Relaxed structures: Si0.9375Ge0.0625/Si0.375Ge0.625 on Si0.625Ge0.375(001)

Each layer is strained to the substrate's lattice, and an alloy is one quasirandom cell.

Bulk Si0.375Ge0.625, strained in its (001) plane (20 Ge and 12 Si atoms), relaxed in r2SCAN+rVV10:
32
Lattice="7.798 0 0 0 7.798 0 0 0 11.1928" pbc="T T T"
Si 3.924 0.004 0.68
Si 7.774 0.001 0.726
Si 0.003 3.899 0.711
Si 3.896 3.896 0.664
Si 5.838 0.024 2.066
Ge 1.961 3.93 2.07
Ge 5.838 3.873 2.065
Ge 1.96 7.768 2.072
Si 5.844 1.925 3.446
Ge 1.953 1.954 3.474
Si 1.978 5.844 3.495
Ge 5.82 5.874 3.469
Ge 3.933 1.95 4.863
Ge 7.763 1.95 4.864
Ge 0.024 5.847 4.87
Si 3.878 5.846 4.868
Ge 0.005 0.003 6.302
Ge 3.925 3.922 6.285
Ge 7.772 3.896 6.32
Ge 3.894 7.774 6.266
Ge 1.962 0.028 7.73
Ge 1.961 3.873 7.729
Si 5.836 3.906 7.706
Ge 5.836 7.79 7.706
Si 1.979 1.947 9.14
Ge 5.818 1.976 9.11
Ge 5.821 5.821 9.117
Ge 1.976 5.852 9.146
Ge 0.023 1.95 10.52
Si 3.879 1.95 10.52
Si 3.91 5.849 10.541
Ge 7.785 5.849 10.543

A superlattice of the two layers (30 Ge and 66 Si atoms), relaxed in r2SCAN:
96
Lattice="7.798 0 0 0 7.798 0 0 0 32.9567" pbc="T T T"
Si 3.907 3.926 0.66
Si 7.788 3.901 0.676
Si 3.9 7.769 0.676
Si 7.795 7.795 0.692
Si 1.952 3.899 1.997
Si 5.844 3.911 2.02
Si 1.952 7.797 2.02
Si 5.844 7.785 2.025
Si 1.956 1.958 3.351
Si 5.841 1.95 3.355
Si 1.949 5.84 3.355
Si 5.849 5.847 3.38
Si 0.003 1.955 4.688
Si 3.895 1.955 4.707
Si 0.007 5.843 4.71
Si 3.891 5.843 4.711
Si 0.026 0.008 6.029
Si 3.873 0.001 6.04
Si 0.001 3.891 6.052
Si 3.898 3.898 6.063
Si 1.945 0.006 7.402
Ge 5.853 0.005 7.403
Si 1.945 3.893 7.403
Si 5.853 3.894 7.404
Si 1.924 5.848 8.734
Si 1.949 1.951 8.757
Si 5.849 1.975 8.78
Si 5.874 5.823 8.757
Si 0.006 1.955 10.111
Si 3.894 1.955 10.113
Si 0.005 5.843 10.111
Ge 3.895 5.843 10.112
Si 0.001 0.001 11.45
Si 3.899 0.026 11.473
Si 0.009 3.898 11.464
Si 3.891 3.873 11.487
Si 1.945 0.004 12.805
Si 5.854 0.008 12.802
Si 1.945 3.896 12.828
Si 5.854 3.892 12.807
Si 5.849 5.851 14.135
Si 1.942 1.941 14.164
Si 5.857 1.948 14.161
Si 1.95 5.858 14.158
Si 0.002 1.943 15.517
Si 3.899 1.943 15.497
Si 3.911 5.856 15.491
Si 7.788 5.856 15.492
Si 3.902 3.902 16.818
Si 7.797 3.91 16.829
Si 3.925 7.797 16.848
Si 7.774 7.788 16.859
Si 5.846 0.016 18.22
Ge 1.955 3.934 18.209
Ge 5.846 3.882 18.214
Ge 1.954 7.764 18.226
Si 5.85 1.926 19.593
Ge 1.947 1.957 19.622
Si 1.975 5.841 19.648
Ge 5.824 5.873 19.631
Ge 3.934 1.951 21.01
Ge 7.762 1.952 21.022
Ge 0.026 5.845 21.034
Si 3.876 5.845 21.025
Ge 3.925 3.92 22.444
Ge 3.893 7.775 22.424
Ge 0.006 0.004 22.465
Ge 7.771 3.894 22.486
Ge 1.964 0.029 23.897
Ge 1.963 3.871 23.897
Si 5.835 3.906 23.873
Ge 5.835 7.79 23.873
Si 1.98 1.947 25.312
Ge 5.817 1.977 25.281
Ge 5.819 5.82 25.289
Ge 1.976 5.852 25.318
Ge 0.023 1.951 26.696
Si 3.878 1.951 26.694
Si 3.91 5.848 26.717
Ge 7.784 5.848 26.721
Si 3.925 0.005 28.047
Si 3.895 3.895 28.038
Si 7.771 0.003 28.097
Si 0.004 3.898 28.088
Si 5.835 0.027 29.439
Ge 5.836 3.869 29.442
Ge 1.962 7.768 29.44
Ge 1.963 3.93 29.453
Si 5.84 1.922 30.831
Ge 5.816 5.876 30.839
Ge 1.955 1.946 30.855
Si 1.98 5.853 30.872
Ge 0.018 5.854 32.247
Ge 3.931 1.942 32.263
Ge 7.763 1.942 32.252
Si 3.881 5.854 32.255
